Relaxed structures from a DFT study of Co substituting for Ni at the Σ3 (111)[1-10] symmetric tilt grain boundary in CsCl-type NiAl

They can include metastable forms and reference structures, such as a clean host or a free molecule. Learned potentials proposed many of the starting structures, and made any amorphous part.

A periodic cell (Al64CoNi63, net moment 1.6 μB), relaxed in r2SCAN with the first 20 atoms held:
128
Lattice="8.0999 0 0 4.05 7.0148 0 0 0 27.1272" pbc="T T T"
Al 1.012 0.585 0
Al 5.062 0.585 0
Al 3.037 4.092 0
Al 7.087 4.092 0
Ni 5.062 2.923 1.181
Ni 9.112 2.923 1.181
Ni 7.087 6.43 1.181
Ni 11.137 6.43 1.181
Al 3.037 1.754 1.759
Al 7.087 1.754 1.759
Al 5.062 5.261 1.759
Al 9.112 5.261 1.759
Al 3.037 1.754 25.368
Al 7.087 1.754 25.368
Al 5.062 5.261 25.368
Al 9.112 5.261 25.368
Ni 5.062 2.923 25.946
Ni 9.112 2.923 25.946
Ni 7.087 6.43 25.946
Ni 11.137 6.43 25.946
Ni 1.012 0.585 2.583
Ni 5.063 0.584 2.584
Ni 3.037 4.093 2.584
Ni 7.089 4.093 2.584
Al 5.065 2.925 3.524
Al 9.115 2.922 3.524
Al 7.088 6.434 3.524
Al 11.142 6.434 3.524
Ni 3.041 1.756 4.291
Ni 7.092 1.756 4.29
Ni 5.066 5.264 4.29
Ni 9.117 5.264 4.281
Al 1.017 0.588 5.12
Al 5.067 0.588 5.113
Al 3.042 4.095 5.113
Al 7.092 4.095 5.113
Ni 5.069 2.927 5.978
Ni 9.118 2.929 5.975
Ni 7.096 6.433 5.975
Ni 11.141 6.433 5.976
Al 3.041 1.756 6.779
Al 7.095 1.756 6.778
Al 5.068 5.267 6.778
Al 9.118 5.265 6.781
Ni 1.018 0.588 7.615
Ni 5.068 0.584 7.582
Ni 3.039 4.098 7.582
Ni 7.096 4.097 7.582
Al 5.069 2.927 8.447
Al 9.119 2.932 8.45
Al 7.099 6.432 8.45
Al 11.139 6.432 8.45
Ni 3.044 1.758 9.269
Ni 7.095 1.758 9.268
Ni 5.069 5.266 9.268
Ni 9.12 5.266 9.287
Al 1.021 0.59 10.047
Al 5.071 0.597 10.043
Al 3.052 4.094 10.043
Al 7.09 4.094 10.043
Co 5.073 2.929 10.94
Ni 9.123 2.93 10.98
Ni 7.099 6.436 10.98
Ni 11.148 6.436 10.98
Al 3.057 1.765 11.798
Al 7.09 1.765 11.797
Al 5.074 5.258 11.797
Al 9.124 5.268 11.816
Ni 1.024 0.592 12.382
Ni 5.074 0.593 12.387
Ni 3.05 4.099 12.387
Ni 7.098 4.099 12.387
Al 5.073 2.929 13.541
Al 9.123 2.931 13.563
Al 7.099 6.436 13.563
Al 11.146 6.436 13.563
Ni 1.025 0.592 14.747
Ni 5.075 0.59 14.747
Ni 3.048 4.101 14.747
Ni 7.102 4.101 14.747
Al 3.05 1.761 15.319
Al 7.1 1.761 15.319
Al 5.075 5.269 15.319
Al 9.124 5.268 15.325
Ni 5.074 2.93 16.138
Ni 9.124 2.929 16.15
Ni 7.098 6.438 16.15
Ni 11.15 6.438 16.15
Al 1.021 0.59 17.089
Al 5.071 0.591 17.088
Al 3.047 4.097 17.088
Al 7.095 4.097 17.088
Ni 3.045 1.758 17.853
Ni 7.095 1.758 17.852
Ni 5.07 5.266 17.852
Ni 9.12 5.266 17.854
Al 5.069 2.927 18.676
Al 9.119 2.927 18.679
Al 7.094 6.435 18.679
Al 11.144 6.435 18.679
Ni 1.018 0.588 19.542
Ni 5.068 0.588 19.538
Ni 3.043 4.095 19.538
Ni 7.092 4.095 19.538
Al 3.043 1.757 20.345
Al 7.093 1.758 20.345
Al 5.068 5.264 20.345
Al 9.118 5.265 20.346
Ni 5.069 2.927 21.152
Ni 9.119 2.926 21.152
Ni 7.093 6.434 21.152
Ni 11.144 6.434 21.152
Al 1.017 0.588 22.013
Al 5.067 0.588 22.012
Al 3.042 4.095 22.012
Al 7.092 4.095 22.012
Ni 3.042 1.756 22.837
Ni 7.092 1.756 22.837
Ni 5.067 5.264 22.837
Ni 9.117 5.264 22.837
Al 5.065 2.925 23.603
Al 9.115 2.925 23.603
Al 7.09 6.432 23.603
Al 11.14 6.432 23.603
Ni 1.013 0.585 24.545
Ni 5.063 0.585 24.545
Ni 3.038 4.092 24.545
Ni 7.088 4.092 24.545

A periodic cell (Al64CoNi63, net moment 1.7 μB), relaxed in r2SCAN with the first 20 atoms held:
128
Lattice="8.0999 0 0 4.05 7.0148 0 0 0 27.1272" pbc="T T T"
Al 1.012 0.585 0
Al 5.062 0.585 0
Al 3.037 4.092 0
Al 7.087 4.092 0
Ni 5.062 2.923 1.181
Ni 9.112 2.923 1.181
Ni 7.087 6.43 1.181
Ni 11.137 6.43 1.181
Al 3.037 1.754 1.759
Al 7.087 1.754 1.759
Al 5.062 5.261 1.759
Al 9.112 5.261 1.759
Al 3.037 1.754 25.368
Al 7.087 1.754 25.368
Al 5.062 5.261 25.368
Al 9.112 5.261 25.368
Ni 5.062 2.923 25.946
Ni 9.112 2.923 25.946
Ni 7.087 6.43 25.946
Ni 11.137 6.43 25.946
Ni 1.013 0.585 2.584
Ni 5.063 0.585 2.582
Ni 3.038 4.093 2.582
Ni 7.088 4.093 2.582
Al 5.066 2.925 3.523
Al 9.116 2.925 3.524
Al 7.091 6.432 3.524
Al 11.14 6.432 3.524
Ni 3.042 1.757 4.289
Ni 7.092 1.757 4.29
Ni 5.067 5.264 4.29
Ni 9.117 5.264 4.291
Al 1.018 0.588 5.115
Al 5.068 0.587 5.114
Al 3.042 4.096 5.114
Al 7.093 4.096 5.114
Ni 5.069 2.927 5.972
Ni 9.119 2.928 5.977
Ni 7.095 6.434 5.977
Ni 11.143 6.434 5.977
Al 3.044 1.758 6.78
Al 7.094 1.758 6.78
Al 5.069 5.265 6.78
Al 9.119 5.265 6.783
Ni 1.018 0.588 7.589
Ni 5.069 0.588 7.589
Ni 3.043 4.096 7.589
Ni 7.094 4.096 7.589
Al 5.07 2.928 8.447
Al 9.12 2.927 8.449
Al 7.095 6.435 8.449
Al 11.145 6.435 8.45
Ni 3.046 1.759 9.268
Ni 7.095 1.76 9.268
Ni 5.071 5.265 9.268
Ni 9.121 5.266 9.285
Al 5.072 0.593 10.039
Al 3.049 4.097 10.039
Al 7.095 4.097 10.039
Al 1.022 0.59 10.05
Ni 5.075 2.93 10.985
Ni 9.125 2.928 10.977
Ni 7.098 6.439 10.977
Ni 11.152 6.439 10.977
Al 3.053 1.763 11.797
Al 7.098 1.763 11.797
Al 5.075 5.266 11.797
Al 9.125 5.269 11.8
Co 1.026 0.592 12.446
Ni 5.076 0.594 12.382
Ni 3.052 4.099 12.382
Ni 7.099 4.099 12.382
Al 5.074 2.93 13.565
Al 9.124 2.964 13.564
Al 7.129 6.42 13.564
Al 11.119 6.42 13.565
Ni 1.026 0.592 14.72
Ni 5.075 0.588 14.751
Ni 3.047 4.102 14.751
Ni 7.105 4.102 14.751
Al 3.051 1.762 15.309
Al 7.1 1.762 15.309
Al 5.075 5.268 15.309
Al 9.125 5.269 15.348
Ni 5.075 2.93 16.145
Ni 9.125 2.922 16.148
Ni 7.092 6.442 16.148
Ni 11.157 6.442 16.147
Al 1.022 0.59 17.086
Al 5.072 0.586 17.089
Al 3.043 4.1 17.089
Al 7.1 4.1 17.09
Ni 3.045 1.758 17.843
Ni 7.096 1.758 17.843
Ni 5.07 5.266 17.843
Ni 9.12 5.266 17.881
Al 5.07 2.927 18.675
Al 9.12 2.924 18.68
Al 7.091 6.436 18.68
Al 11.148 6.436 18.679
Ni 1.018 0.588 19.542
Ni 5.068 0.588 19.538
Ni 3.043 4.096 19.538
Ni 7.094 4.096 19.538
Al 3.044 1.758 20.343
Al 7.093 1.758 20.343
Al 5.069 5.264 20.343
Al 9.119 5.265 20.353
Ni 5.069 2.927 21.147
Ni 9.119 2.925 21.153
Ni 7.093 6.435 21.153
Ni 11.146 6.435 21.153
Al 1.018 0.588 22.013
Al 5.067 0.589 22.013
Al 3.044 4.095 22.012
Al 7.092 4.095 22.012
Ni 3.041 1.756 22.837
Ni 7.093 1.756 22.837
Ni 5.067 5.265 22.837
Ni 9.117 5.264 22.838
Al 5.066 2.925 23.602
Al 9.116 2.925 23.604
Al 7.091 6.432 23.604
Al 11.14 6.432 23.604
Ni 1.013 0.585 24.545
Ni 5.063 0.585 24.545
Ni 3.038 4.092 24.544
Ni 7.087 4.092 24.544

A slab (Al64CoNi63, net moment 1.6 μB), relaxed in r2SCAN with the first 20 atoms held:
128
Lattice="8.0999 0 0 4.05 7.0148 0 0 0 38.69" pbc="T T F"
Al 3.035 1.76 18.097
Al 7.085 1.76 18.097
Al 5.06 5.267 18.097
Al 9.11 5.267 18.097
Ni 5.06 2.929 18.69
Ni 9.11 2.929 18.69
Ni 7.085 6.436 18.69
Ni 11.135 6.436 18.69
Al 1.01 0.59 19.867
Al 5.06 0.59 19.867
Al 3.035 4.098 19.867
Al 7.085 4.098 19.867
Ni 5.06 2.929 21.057
Ni 9.11 2.929 21.057
Ni 7.085 6.436 21.057
Ni 11.135 6.436 21.057
Al 3.035 1.76 21.625
Al 7.085 1.76 21.625
Al 5.06 5.267 21.625
Al 9.11 5.267 21.625
Al 5.062 2.939 6.522
Al 9.112 2.926 6.543
Al 7.077 6.427 6.522
Al 11.148 6.427 6.522
Ni 1.012 0.586 7.369
Ni 5.062 0.585 7.365
Ni 3.036 4.092 7.369
Ni 7.088 4.092 7.369
Al 3.032 1.758 8.043
Al 7.093 1.758 8.043
Al 5.062 5.262 8.025
Al 9.112 5.256 8.043
Ni 5.062 2.925 8.957
Co 9.112 2.924 8.974
Ni 7.086 6.431 8.958
Ni 11.138 6.431 8.958
Al 1.012 0.593 9.779
Al 5.062 0.587 9.773
Al 3.031 4.09 9.78
Al 7.093 4.09 9.78
Ni 3.038 1.756 10.592
Ni 7.086 1.756 10.592
Ni 5.062 5.264 10.578
Ni 9.112 5.266 10.593
Al 5.062 2.931 11.423
Al 9.112 2.926 11.424
Al 7.082 6.43 11.423
Al 11.141 6.43 11.423
Ni 5.062 0.59 12.24
Ni 1.012 0.587 12.276
Ni 3.039 4.098 12.275
Ni 7.084 4.098 12.276
Al 3.038 1.757 13.084
Al 7.085 1.757 13.084
Al 5.061 5.265 13.083
Al 9.111 5.267 13.085
Ni 5.061 2.929 13.886
Ni 9.111 2.926 13.885
Ni 7.084 6.433 13.887
Ni 11.138 6.433 13.886
Al 5.061 0.589 14.743
Al 1.011 0.588 14.751
Al 3.036 4.096 14.751
Al 7.086 4.096 14.751
Ni 3.036 1.757 15.567
Ni 7.085 1.757 15.567
Ni 5.061 5.265 15.576
Ni 9.111 5.266 15.567
Al 5.061 2.925 16.341
Al 9.111 2.927 16.341
Al 7.088 6.436 16.341
Al 11.134 6.436 16.341
Ni 1.01 0.589 17.28
Ni 5.06 0.59 17.28
Ni 3.036 4.098 17.28
Ni 7.084 4.098 17.28
Ni 1.01 0.59 22.461
Ni 5.06 0.59 22.461
Ni 3.035 4.097 22.461
Ni 7.085 4.097 22.461
Al 5.06 2.926 23.397
Al 9.11 2.927 23.397
Al 7.085 6.434 23.397
Al 11.135 6.434 23.397
Ni 3.035 1.757 24.157
Ni 7.085 1.757 24.157
Ni 5.06 5.264 24.156
Ni 9.11 5.264 24.157
Al 1.01 0.587 24.991
Al 5.06 0.587 24.991
Al 3.035 4.095 24.991
Al 7.085 4.095 24.991
Ni 5.06 2.926 25.845
Ni 9.11 2.926 25.845
Ni 7.085 6.434 25.845
Ni 11.135 6.434 25.845
Al 3.035 1.756 26.653
Al 7.085 1.756 26.653
Al 5.06 5.263 26.653
Al 9.11 5.263 26.654
Ni 1.01 0.586 27.467
Ni 5.06 0.587 27.468
Ni 3.035 4.094 27.467
Ni 7.085 4.094 27.467
Al 5.06 2.926 28.331
Al 9.11 2.926 28.331
Al 7.085 6.433 28.331
Al 11.134 6.433 28.331
Ni 3.034 1.756 29.136
Ni 7.084 1.756 29.136
Ni 5.059 5.263 29.136
Ni 9.109 5.263 29.137
Al 1.009 0.587 29.916
Al 5.059 0.587 29.916
Al 3.034 4.094 29.916
Al 7.084 4.094 29.916
Ni 5.059 2.925 30.858
Ni 9.109 2.925 30.858
Ni 7.084 6.432 30.858
Ni 11.134 6.432 30.858
Al 3.034 1.755 31.673
Al 7.084 1.755 31.673
Al 5.059 5.263 31.673
Al 9.109 5.263 31.673
Ni 1.01 0.586 32.183
Ni 5.059 0.586 32.183
Ni 3.035 4.094 32.183
Ni 7.085 4.094 32.183

A slab (Al64CoNi63, net moment 0.7 μB), relaxed in r2SCAN with the first 20 atoms held:
128
Lattice="8.0999 0 0 4.05 7.0148 0 0 0 38.69" pbc="T T F"
Al 3.035 1.76 18.097
Al 7.085 1.76 18.097
Al 5.06 5.267 18.097
Al 9.11 5.267 18.097
Ni 5.06 2.929 18.69
Ni 9.11 2.929 18.69
Ni 7.085 6.436 18.69
Ni 11.135 6.436 18.69
Al 1.01 0.59 19.867
Al 5.06 0.59 19.867
Al 3.035 4.098 19.867
Al 7.085 4.098 19.867
Ni 5.06 2.929 21.057
Ni 9.11 2.929 21.057
Ni 7.085 6.436 21.057
Ni 11.135 6.436 21.057
Al 3.035 1.76 21.625
Al 7.085 1.76 21.625
Al 5.06 5.267 21.625
Al 9.11 5.267 21.625
Al 5.06 2.922 6.515
Al 9.109 2.865 6.527
Al 7.036 6.458 6.527
Al 11.182 6.458 6.527
Co 1.01 0.582 7.398
Ni 5.059 0.581 7.375
Ni 3.034 4.089 7.374
Ni 7.085 4.089 7.374
Al 3.028 1.748 8.037
Al 7.091 1.749 8.038
Al 5.059 5.266 8.038
Al 9.109 5.259 7.989
Ni 5.059 2.921 8.95
Ni 9.109 2.927 8.966
Ni 7.089 6.426 8.966
Ni 11.13 6.426 8.966
Al 1.009 0.585 9.783
Al 5.059 0.588 9.783
Al 3.038 4.089 9.782
Al 7.08 4.089 9.782
Ni 9.109 5.261 10.547
Ni 3.038 1.756 10.594
Ni 7.081 1.756 10.595
Ni 5.059 5.258 10.594
Al 5.059 2.923 11.426
Al 9.109 2.926 11.425
Al 7.087 6.429 11.425
Al 11.131 6.429 11.425
Ni 1.009 0.587 12.266
Ni 5.059 0.591 12.271
Ni 3.037 4.093 12.271
Ni 7.082 4.093 12.271
Al 3.034 1.755 13.084
Al 7.085 1.755 13.084
Al 5.059 5.263 13.084
Al 9.109 5.263 13.071
Ni 5.059 2.924 13.895
Ni 9.109 2.926 13.885
Ni 7.086 6.43 13.886
Ni 11.133 6.43 13.886
Al 1.01 0.587 14.748
Al 5.06 0.586 14.749
Al 3.033 4.095 14.75
Al 7.086 4.095 14.749
Ni 3.036 1.757 15.568
Ni 7.084 1.757 15.568
Ni 5.06 5.263 15.568
Ni 9.11 5.264 15.565
Al 5.06 2.926 16.344
Al 9.11 2.927 16.341
Al 7.085 6.434 16.341
Al 11.134 6.434 16.341
Ni 1.01 0.59 17.28
Ni 5.06 0.59 17.282
Ni 3.035 4.098 17.282
Ni 7.085 4.098 17.282
Ni 1.01 0.59 22.461
Ni 5.06 0.59 22.461
Ni 3.035 4.097 22.461
Ni 7.085 4.097 22.461
Al 5.06 2.926 23.397
Al 9.11 2.926 23.397
Al 7.085 6.434 23.397
Al 11.135 6.434 23.397
Ni 3.035 1.756 24.156
Ni 7.085 1.756 24.156
Ni 5.06 5.264 24.156
Ni 9.11 5.264 24.156
Al 1.01 0.587 24.991
Al 5.06 0.587 24.991
Al 3.035 4.094 24.991
Al 7.085 4.094 24.991
Ni 5.06 2.926 25.845
Ni 9.11 2.926 25.845
Ni 7.085 6.433 25.845
Ni 11.135 6.433 25.845
Al 3.035 1.755 26.653
Al 7.085 1.755 26.653
Al 5.06 5.263 26.653
Al 9.11 5.263 26.653
Ni 1.01 0.586 27.467
Ni 5.06 0.586 27.468
Ni 3.035 4.093 27.468
Ni 7.085 4.093 27.467
Al 5.06 2.925 28.331
Al 9.11 2.925 28.331
Al 7.085 6.432 28.331
Al 11.135 6.432 28.331
Ni 3.035 1.755 29.136
Ni 7.085 1.755 29.136
Ni 5.06 5.262 29.136
Ni 9.11 5.262 29.136
Al 1.01 0.586 29.916
Al 5.06 0.586 29.916
Al 3.035 4.094 29.916
Al 7.085 4.094 29.916
Ni 5.06 2.924 30.858
Ni 9.11 2.924 30.858
Ni 7.085 6.431 30.858
Ni 11.135 6.431 30.858
Al 3.035 1.755 31.673
Al 7.085 1.755 31.673
Al 5.06 5.262 31.673
Al 9.11 5.262 31.673
Ni 1.01 0.586 32.184
Ni 5.06 0.586 32.184
Ni 3.035 4.093 32.183
Ni 7.085 4.093 32.184

A slab (Al64CoNi63, net moment 1.2 μB), relaxed in r2SCAN with the first 20 atoms held:
128
Lattice="8.0999 0 0 4.05 7.0148 0 0 0 38.69" pbc="T T F"
Al 3.035 1.76 18.097
Al 7.085 1.76 18.097
Al 5.06 5.267 18.097
Al 9.11 5.267 18.097
Ni 5.06 2.929 18.69
Ni 9.11 2.929 18.69
Ni 7.085 6.436 18.69
Ni 11.135 6.436 18.69
Al 1.01 0.59 19.867
Al 5.06 0.59 19.867
Al 3.035 4.098 19.867
Al 7.085 4.098 19.867
Ni 5.06 2.929 21.057
Ni 9.11 2.929 21.057
Ni 7.085 6.436 21.057
Ni 11.135 6.436 21.057
Al 3.035 1.76 21.625
Al 7.085 1.76 21.625
Al 5.06 5.267 21.625
Al 9.11 5.267 21.625
Al 5.06 2.924 6.523
Al 9.11 2.924 6.523
Al 7.085 6.432 6.523
Al 11.135 6.431 6.523
Ni 1.01 0.583 7.367
Ni 5.06 0.583 7.367
Ni 3.035 4.09 7.367
Ni 7.085 4.09 7.367
Al 3.035 1.753 8.04
Al 7.085 1.753 8.04
Al 5.06 5.26 8.04
Al 9.11 5.26 8.04
Ni 5.06 2.921 8.956
Ni 9.11 2.921 8.956
Ni 7.085 6.428 8.956
Ni 11.135 6.428 8.956
Al 1.01 0.584 9.781
Al 5.06 0.584 9.781
Al 3.035 4.092 9.781
Al 7.085 4.092 9.781
Ni 3.035 1.754 10.591
Ni 7.085 1.754 10.591
Ni 5.06 5.262 10.591
Ni 9.11 5.262 10.591
Al 5.06 2.923 11.422
Al 9.11 2.923 11.422
Al 7.085 6.431 11.422
Al 11.135 6.431 11.422
Ni 1.01 0.588 12.27
Ni 5.06 0.588 12.27
Ni 3.035 4.096 12.27
Ni 7.085 4.096 12.27
Al 3.035 1.756 13.083
Al 7.085 1.756 13.083
Al 5.06 5.264 13.083
Al 9.11 5.264 13.083
Ni 5.06 2.924 13.886
Ni 9.11 2.925 13.886
Ni 7.085 6.432 13.886
Ni 11.135 6.432 13.886
Al 1.01 0.588 14.75
Al 5.06 0.588 14.75
Al 3.035 4.095 14.75
Al 7.085 4.095 14.75
Ni 3.035 1.757 15.568
Ni 7.085 1.757 15.568
Ni 5.06 5.264 15.568
Ni 9.11 5.264 15.568
Al 5.06 2.927 16.341
Al 9.11 2.927 16.341
Al 7.085 6.434 16.341
Al 11.135 6.434 16.341
Ni 1.01 0.59 17.282
Ni 5.06 0.59 17.282
Ni 3.035 4.098 17.282
Ni 7.085 4.098 17.282
Ni 1.01 0.59 22.462
Ni 5.06 0.589 22.462
Ni 3.034 4.098 22.462
Ni 7.086 4.098 22.462
Al 5.06 2.927 23.398
Al 9.11 2.925 23.398
Al 7.083 6.435 23.398
Al 11.137 6.435 23.398
Ni 9.11 5.264 24.146
Ni 3.035 1.757 24.156
Ni 7.086 1.757 24.156
Ni 5.06 5.264 24.157
Al 1.01 0.588 24.996
Al 5.06 0.587 24.989
Al 3.035 4.095 24.99
Al 7.085 4.095 24.99
Ni 5.06 2.926 25.848
Ni 9.11 2.928 25.845
Ni 7.086 6.433 25.845
Ni 11.134 6.433 25.845
Al 9.11 5.264 26.648
Al 3.034 1.756 26.651
Al 7.086 1.756 26.651
Al 5.06 5.265 26.652
Ni 1.01 0.587 27.49
Ni 5.06 0.582 27.462
Ni 3.03 4.097 27.462
Ni 7.09 4.097 27.462
Al 5.06 2.926 28.329
Al 9.11 2.929 28.332
Al 7.087 6.432 28.332
Al 11.133 6.432 28.332
Ni 3.034 1.755 29.132
Ni 7.087 1.755 29.132
Ni 5.06 5.265 29.133
Ni 9.11 5.263 29.136
Al 1.01 0.588 29.923
Al 5.06 0.592 29.92
Al 3.039 4.092 29.921
Al 7.081 4.092 29.921
Co 5.06 2.925 30.817
Ni 9.11 2.922 30.858
Ni 7.083 6.434 30.858
Ni 11.138 6.434 30.858
Al 3.045 1.761 31.675
Al 7.076 1.761 31.675
Al 5.06 5.252 31.675
Al 9.11 5.263 31.658
Ni 1.01 0.587 32.184
Ni 5.06 0.573 32.194
Ni 3.024 4.101 32.195
Ni 7.097 4.101 32.196
